Relaxed crystal structures

AgSbTe3 (P63/mmc), relaxed in r2SCAN+rVV10:
{"group": "P6_3/mmc", "cell": {"a": 4.62, "c": 15.972}, "sites": [["Ag", "2b", 0, 0, 0.25], ["Sb", "2a", 0, 0, 0], ["Te", "2c", "1/3", "2/3", 0.25], ["Te", "4f", "1/3", "2/3", 0.6001]]}

AgSbTe3 (C2/m), relaxed in r2SCAN+rVV10:
{"group": "C2/m", "cell": {"a": 14.391, "b": 4.311, "c": 10.534, "beta": 118.24}, "sites": [["Te", "2a", 0, 0, 0], ["Te", "4i", 0.2218, 0, 0.3214], ["Sb", "4i", 0.397, 0, 0.6092], ["Te", "4i", 0.6238, 0, 0.9372], ["Ag", "4i", 0.8161, 0, 0.2059], ["Te", "2c", 0, 0, 0.5]]}

AgSbTe3 (R-3m), relaxed in r2SCAN+rVV10:
{"group": "R-3m", "cell": {"a": 4.281, "c": 53.57}, "sites": [["Ag", "3a", 0, 0, 0], ["Te", "6c", 0, 0, 0.6965], ["Sb", "6c", 0, 0, 0.3988], ["Te", "6c", 0, 0, 0.0979], ["Te", "6c", 0, 0, 0.8069], ["Ag", "3b", 0, 0, 0.5]]}

AgSbTe3 (C2/m), relaxed in r2SCAN+rVV10:
{"group": "C2/m", "cell": {"a": 7.564, "b": 4.379, "c": 18.532, "beta": 87.07}, "sites": [["Ag", "4i", 0.3288, 0, 0.0414], ["Te", "4i", 0.6537, 0, 0.1133], ["Sb", "4i", -0.0242, 0, 0.2189], ["Te", "4i", 0.2984, 0, 0.3062], ["Te", "4i", 0.7616, 0, 0.4516]]}

AgSbTe2 (P-3m1), relaxed in r2SCAN+rVV10:
{"group": "P-3m1", "cell": {"a": 4.389, "c": 14.192}, "sites": [["Ag", "2d", "1/3", "2/3", 0.0543], ["Te", "2d", "2/3", "1/3", 0.1471], ["Sb", "2c", 0, 0, 0.284], ["Te", "2d", "1/3", "2/3", 0.397]]}

AgSbTe3 (C2), relaxed in r2SCAN+rVV10:
{"group": "C2", "cell": {"a": 7.527, "b": 4.5, "c": 35.591, "beta": 88.58}, "sites": [["Te", "2a", 0, 0.911, 0], ["Te", "4c", 0.6326, 0.0003, 0.0539], ["Te", "4c", 0.3818, 0.0628, 0.1145], ["Ag", "4c", 0.0035, 0.0615, 0.1486], ["Ag", "4c", 0.6079, 0.0634, 0.1862], ["Te", "4c", 0.2395, 0.0673, 0.2215], ["Sb", "4c", 0.9141, 0.0605, 0.2766], ["Te", "4c", 0.5548, 0.0672, 0.3213], ["Te", "4c", 0.1874, 0.0674, 0.4001], ["Sb", "4c", 0.8458, 0.0632, 0.4462], ["Te", "2b", 0, 0.5683, 0.5]]}

AgSbTe3 (R3m), relaxed in r2SCAN+rVV10:
{"group": "R3m", "cell": {"a": 4.352, "c": 81.837}, "sites": [["Te", "3a", 0, 0, 0], ["Sb", "3a", 0, 0, 0.6867], ["Te", "3a", 0, 0, 0.3774], ["Ag", "3a", 0, 0, 0.06], ["Te", "3a", 0, 0, 0.7501], ["Sb", "3a", 0, 0, 0.4375], ["Te", "3a", 0, 0, 0.1277], ["Ag", "3a", 0, 0, 0.8112], ["Ag", "3a", 0, 0, 0.1631], ["Te", "3a", 0, 0, 0.8459], ["Sb", "3a", 0, 0, 0.537], ["Te", "3a", 0, 0, 0.2235], ["Te", "3a", 0, 0, 0.9238], ["Te", "3a", 0, 0, 0.612], ["Te", "3a", 0, 0, 0.3001]]}

AgSbTe3 (C2), relaxed in r2SCAN+rVV10:
{"group": "C2", "cell": {"a": 7.596, "b": 4.423, "c": 144.501, "beta": 89.58}, "sites": [["Te", "2a", 0, 0.911, 0], ["Te", "4c", 0.6323, 0.0105, 0.0138], ["Te", "4c", 0.3614, 0.0113, 0.0277], ["Te", "4c", 0.9939, 0.9126, 0.0415], ["Te", "4c", 0.6278, 0.0128, 0.0553], ["Te", "4c", 0.3582, 0.0198, 0.0692], ["Te", "4c", 0.9915, 0.9302, 0.083], ["Te", "4c", 0.6302, 0.0277, 0.0963], ["Te", "4c", 0.3856, 0.0956, 0.1113], ["Ag", "4c", 1.0161, 0.0944, 0.1197], ["Ag", "4c", 0.6258, 0.0967, 0.1292], ["Te", "4c", 0.2637, 0.1005, 0.1379], ["Sb", "4c", 0.948, 0.0955, 0.1514], ["Te", "4c", 0.593, 0.1012, 0.1625], ["Te", "4c", 0.2367, 0.1053, 0.1824], ["Sb", "4c", 0.902, 0.1047, 0.1934], ["Te", "4c", 0.5639, 0.1057, 0.2069], ["Ag", "4c", 0.2285, 0.1054, 0.2159], ["Ag", "4c", 0.5615, 0.1057, 0.2266], ["Te", "4c", 0.2249, 0.106, 0.2356], ["Sb", "4c", 0.8892, 0.1057, 0.2491], ["Te", "4c", 0.5529, 0.106, 0.2601], ["Te", "4c", 0.2142, 0.1062, 0.2801], ["Sb", "4c", 0.8783, 0.1062, 0.2911], ["Te", "4c", 0.5421, 0.1063, 0.3046], ["Ag", "4c", 0.206, 0.1062, 0.3136], ["Ag", "4c", 0.5396, 0.1063, 0.3243], ["Te", "4c", 0.2035, 0.1063, 0.3334], ["Sb", "4c", 0.8673, 0.1063, 0.3468], ["Te", "4c", 0.5314, 0.1063, 0.3578], ["Te", "4c", 0.1931, 0.1063, 0.3778], ["Sb", "4c", 0.8572, 0.1063, 0.3888], ["Te", "4c", 0.521, 0.1063, 0.4023], ["Ag", "4c", 0.1849, 0.1063, 0.4113], ["Ag", "4c", 0.5185, 0.1063, 0.422], ["Te", "4c", 0.1824, 0.1063, 0.4311], ["Sb", "4c", 0.8463, 0.1063, 0.4445], ["Te", "4c", 0.5103, 0.1063, 0.4556], ["Te", "4c", 0.1721, 0.1064, 0.4753], ["Sb", "4c", 0.8364, 0.1065, 0.4867], ["Te", "2b", 0, 0.6064, 0.5]]}

AgSbTe3 (C2/m), relaxed in r2SCAN+rVV10:
{"group": "C2/m", "cell": {"a": 7.594, "b": 4.227, "c": 18.511, "beta": 81.54}, "sites": [["Te", "4i", 0.106, 0, 0.0549], ["Ag", "4i", 0.4401, 0, 0.1423], ["Te", "4i", 0.7565, 0, 0.2242], ["Sb", "4i", 0.0333, 0, 0.3305], ["Te", "4i", 0.3444, 0, 0.4223]]}

AgSbTe3 (R-3m), relaxed in r2SCAN+rVV10:
{"group": "R-3m", "cell": {"a": 4.244, "c": 55.581}, "sites": [["Te", "6c", 0, 0, 0.3516], ["Ag", "6c", 0, 0, 0.0461], ["Te", "6c", 0, 0, 0.7407], ["Sb", "6c", 0, 0, 0.4429], ["Te", "6c", 0, 0, 0.1403]]}

AgSbTe3 (P-1), relaxed in r2SCAN+rVV10:
{"group": "P-1", "cell": {"a": 4.318, "b": 4.29, "c": 18.304, "alpha": 89.97, "beta": 95.46, "gamma": 119.12}, "sites": [["Ag", "2i", 0.0493, 0.0235, 0.1417], ["Sb", "2i", 0.1591, 0.5886, 0.6707], ["Te", "2i", 0.2578, 0.1223, 0.4208], ["Te", "2i", 0.3914, 0.7125, 0.946], ["Te", "2i", 0.4733, 0.7365, 0.2222]]}

AgSbTe3 (C2), relaxed in HSE06+D3:
{"group": "C2", "cell": {"a": 7.37, "b": 4.457, "c": 34.318, "beta": 88.71}, "sites": [["Te", "2a", 0, 0.911, 0], ["Te", "4c", 0.6317, -0.006, 0.0544], ["Te", "4c", 0.374, 0.0549, 0.1148], ["Ag", "4c", -0.005, 0.0537, 0.1498], ["Ag", "4c", 0.6045, 0.0555, 0.1888], ["Te", "4c", 0.238, 0.0579, 0.2245], ["Sb", "4c", 0.9095, 0.0538, 0.2798], ["Te", "4c", 0.5509, 0.0573, 0.3256], ["Te", "4c", 0.1899, 0.0566, 0.3982], ["Sb", "4c", 0.8469, 0.053, 0.4454], ["Te", "2b", 0, 0.5576, 0.5]]}

AgSbTe3 (P21/m), relaxed in r2SCAN+rVV10:
{"group": "P2_1/m", "cell": {"a": 8.617, "b": 8.589, "c": 15.459, "beta": 90.91}, "sites": [["Ag", "2e", 0.0017, 0.25, 0.002], ["Ag", "2e", 0.5019, 0.25, 0.5968], ["Ag", "4f", 0.255, 0.0011, 0.8007], ["Sb", "2e", 0.4983, 0.25, 0.997], ["Sb", "2e", 0.9938, 0.25, 0.3941], ["Sb", "4f", 0.2444, 0.5033, 0.1939], ["Te", "2e", 0.0046, 0.25, 0.5915], ["Te", "2e", 0.0078, 0.25, 0.8206], ["Te", "2e", 0.5008, 0.25, 0.1846], ["Te", "2e", 0.4995, 0.25, 0.7886], ["Te", "2e", 0.5017, 0.25, 0.4116], ["Te", "2e", 0.9934, 0.25, 0.1875], ["Te", "4f", 0.2466, -0.0013, 0.988], ["Te", "4f", 0.252, 0.5024, 0.3869], ["Te", "4f", 0.2575, 0.002, 0.6179]]}
